Relaxed structures: Pnma Co2Si(001) on Cmcm ScSi(010)

4 cells of Co2Si(001) on 5 of ScSi(010), with [010] along [001]; the film is strained by +3.9% and +0.1% in the plane and −1.1% along its normal. The learned potential PET-MAD placed the film on the substrate, for up to three pairs of terminations. DFT then relaxed up to 6 Å on each side of the interface, with the rest of the substrate held and the rest of the film rigid, and the same atoms of each slab alone.

The interface (64 Co, 30 Sc and 62 Si atoms), relaxed in r2SCAN+rVV10:
156
Lattice="3.6629 0 0 0 19.93 0 0 0 40.32" pbc="T T F"
Sc 0.909 0.004 6.821
Sc 0.909 3.99 6.821
Sc 0.909 7.976 6.821
Sc 0.909 11.962 6.821
Sc 0.909 15.948 6.821
Si 2.741 1.996 7.273
Si 2.741 5.982 7.273
Si 2.741 9.968 7.273
Si 2.741 13.954 7.273
Si 2.741 17.94 7.273
Si 0.91 1.994 8.864
Si 0.91 5.98 8.864
Si 0.91 9.966 8.864
Si 0.91 13.952 8.864
Si 0.91 17.938 8.864
Sc 2.742 0 9.46
Sc 2.742 3.986 9.46
Sc 2.742 7.972 9.46
Sc 2.742 11.958 9.46
Sc 2.742 15.944 9.46
Sc 0.916 1.993 11.616
Sc 0.916 5.979 11.616
Sc 0.916 9.965 11.616
Sc 0.916 13.951 11.616
Sc 0.916 17.937 11.616
Si 2.747 0 12.195
Si 2.747 3.986 12.195
Si 2.747 7.972 12.195
Si 2.747 11.958 12.195
Si 2.747 15.944 12.195
Si 0.916 0 13.79
Si 0.916 3.986 13.79
Si 0.916 7.972 13.79
Si 0.916 11.958 13.79
Si 0.916 15.944 13.79
Sc 2.747 1.993 14.369
Sc 2.747 5.979 14.369
Sc 2.747 9.965 14.369
Sc 2.747 13.951 14.369
Sc 2.747 17.937 14.369
Sc 0.915 0.01 16.527
Sc 0.915 4.049 16.548
Sc 0.915 7.938 16.522
Sc 0.915 11.993 16.493
Sc 0.915 15.906 16.54
Si 2.747 9.96 17.011
Si 2.747 2.031 17.076
Si 2.747 17.929 17.081
Si 2.747 13.923 17.21
Si 2.747 6.019 17.323
Si 0.915 9.995 18.488
Si 0.915 1.983 18.616
Si 0.915 17.964 18.625
Si 0.915 13.895 18.829
Si 0.915 6.064 18.978
Sc 2.747 16.039 19.342
Sc 2.747 0.016 19.402
Sc 2.747 3.879 19.397
Sc 2.747 8.188 19.427
Sc 2.747 11.838 19.382
Co 0.915 2.358 20.824
Co 0.915 17.632 20.83
Co 0.915 12.827 20.887
Co 0.915 7.322 20.959
Si 0.915 9.823 21.102
Si 0.915 4.727 21.246
Si 0.915 15.052 21.253
Si 0.915 19.857 21.387
Co 2.747 6.066 21.813
Co 2.747 11.146 21.847
Co 2.747 1.138 22.033
Co 2.747 16.192 21.972
Co 2.747 8.624 22.22
Co 2.747 3.621 22.27
Co 2.747 13.717 22.366
Co 2.747 18.667 22.368
Si 0.915 2.446 23.126
Si 0.915 12.411 23.107
Si 0.915 17.434 23.128
Si 0.915 7.503 23.192
Co 0.915 5.118 23.431
Co 0.915 10.075 23.391
Co 0.915 15.14 23.482
Co 0.915 0.145 23.554
Co 2.747 1.849 24.345
Co 2.747 6.797 24.289
Co 2.747 11.78 24.297
Co 2.747 16.805 24.341
Si 2.747 4.491 24.582
Si 2.747 9.474 24.561
Si 2.747 14.471 24.594
Si 2.747 19.435 24.625
Co 0.915 13.238 25.343
Co 0.915 3.292 25.358
Co 0.915 8.274 25.359
Co 0.915 18.225 25.384
Co 0.915 5.786 25.821
Co 0.915 10.759 25.808
Co 0.915 15.749 25.839
Co 0.915 0.811 25.863
Si 2.747 2.016 26.593
Si 2.747 6.999 26.593
Si 2.747 11.981 26.593
Si 2.747 16.964 26.593
Co 2.746 4.332 26.864
Co 2.746 9.315 26.864
Co 2.746 14.297 26.864
Co 2.746 19.28 26.864
Co 0.915 2.639 27.769
Co 0.915 7.622 27.769
Co 0.915 12.604 27.769
Co 0.915 17.587 27.769
Si 0.915 4.952 28.037
Si 0.915 9.935 28.037
Si 0.915 14.917 28.037
Si 0.915 19.9 28.037
Co 2.746 1.172 28.788
Co 2.746 6.154 28.788
Co 2.746 11.137 28.788
Co 2.746 16.119 28.788
Co 2.746 3.661 29.245
Co 2.746 8.644 29.245
Co 2.746 13.627 29.245
Co 2.746 18.609 29.245
Si 0.915 2.493 30.042
Si 0.915 7.476 30.042
Si 0.915 12.458 30.042
Si 0.915 17.441 30.042
Co 0.914 0.173 30.314
Co 0.914 5.156 30.314
Co 0.914 10.139 30.314
Co 0.914 15.121 30.314
Co 2.745 1.844 31.149
Co 2.745 6.827 31.149
Co 2.745 11.809 31.149
Co 2.745 16.792 31.149
Si 2.746 4.459 31.401
Si 2.746 9.441 31.401
Si 2.746 14.424 31.401
Si 2.746 19.406 31.401
Co 0.913 3.277 32.298
Co 0.913 8.26 32.298
Co 0.913 13.242 32.298
Co 0.913 18.225 32.298
Co 0.915 0.832 32.679
Co 0.915 5.814 32.679
Co 0.915 10.797 32.679
Co 0.915 15.779 32.679
Si 2.746 2.15 33.405
Si 2.746 7.132 33.405
Si 2.746 12.115 33.405
Si 2.746 17.097 33.405
Co 2.747 4.524 33.564
Co 2.747 9.507 33.564
Co 2.747 14.489 33.564
Co 2.747 19.471 33.564

The strained slab of Pnma Co2Si(001) alone (64 Co and 32 Si atoms), relaxed in r2SCAN+rVV10:
96
Lattice="3.6629 0 0 0 19.93 0 0 0 25.6" pbc="T T F"
Co 0.915 2.562 6.495
Co 0.915 7.545 6.495
Co 0.915 12.527 6.495
Co 0.915 17.51 6.495
Si 0.915 4.954 6.667
Si 0.915 9.936 6.667
Si 0.915 14.919 6.667
Si 0.915 19.901 6.667
Co 2.747 1.218 7.434
Co 2.747 6.201 7.434
Co 2.747 11.183 7.434
Co 2.747 16.166 7.434
Co 2.747 3.77 7.754
Co 2.747 8.752 7.754
Co 2.747 13.735 7.754
Co 2.747 18.717 7.754
Si 0.915 2.54 8.669
Si 0.915 7.523 8.669
Si 0.915 12.505 8.669
Si 0.915 17.488 8.669
Co 0.915 0.18 8.944
Co 0.915 5.163 8.944
Co 0.915 10.145 8.944
Co 0.915 15.128 8.944
Co 2.746 1.846 9.8
Co 2.746 6.828 9.8
Co 2.746 11.811 9.8
Co 2.746 16.793 9.8
Si 2.746 4.503 10.059
Si 2.746 9.486 10.059
Si 2.746 14.468 10.059
Si 2.746 19.451 10.059
Co 0.915 3.309 10.859
Co 0.915 8.291 10.859
Co 0.915 13.274 10.859
Co 0.915 18.256 10.859
Co 0.915 0.818 11.318
Co 0.915 5.8 11.318
Co 0.915 10.783 11.318
Co 0.915 15.765 11.318
Si 2.747 2.039 12.078
Si 2.747 7.022 12.078
Si 2.747 12.004 12.078
Si 2.747 16.987 12.078
Co 2.746 4.355 12.348
Co 2.746 9.338 12.348
Co 2.746 14.32 12.348
Co 2.746 19.303 12.348
Co 0.915 2.662 13.253
Co 0.915 7.645 13.253
Co 0.915 12.627 13.253
Co 0.915 17.61 13.253
Si 0.915 4.975 13.522
Si 0.915 9.957 13.522
Si 0.915 14.94 13.522
Si 0.915 19.922 13.522
Co 2.746 1.195 14.272
Co 2.746 6.177 14.272
Co 2.746 11.16 14.272
Co 2.746 16.142 14.272
Co 2.746 3.684 14.73
Co 2.746 8.667 14.73
Co 2.746 13.649 14.73
Co 2.746 18.632 14.73
Si 0.915 2.516 15.527
Si 0.915 7.498 15.527
Si 0.915 12.481 15.527
Si 0.915 17.463 15.527
Co 0.914 0.196 15.798
Co 0.914 5.179 15.798
Co 0.914 10.161 15.798
Co 0.914 15.144 15.798
Co 2.745 1.867 16.634
Co 2.745 6.849 16.634
Co 2.745 11.832 16.634
Co 2.745 16.814 16.634
Si 2.746 4.481 16.886
Si 2.746 9.464 16.886
Si 2.746 14.447 16.886
Si 2.746 19.429 16.886
Co 0.913 3.3 17.782
Co 0.913 8.283 17.782
Co 0.913 13.265 17.782
Co 0.913 18.248 17.782
Co 0.915 0.855 18.163
Co 0.915 5.837 18.163
Co 0.915 10.819 18.163
Co 0.915 15.802 18.163
Si 2.746 2.172 18.889
Si 2.746 7.155 18.889
Si 2.746 12.137 18.889
Si 2.746 17.12 18.889
Co 2.747 4.547 19.048
Co 2.747 9.529 19.048
Co 2.747 14.512 19.048
Co 2.747 19.494 19.048
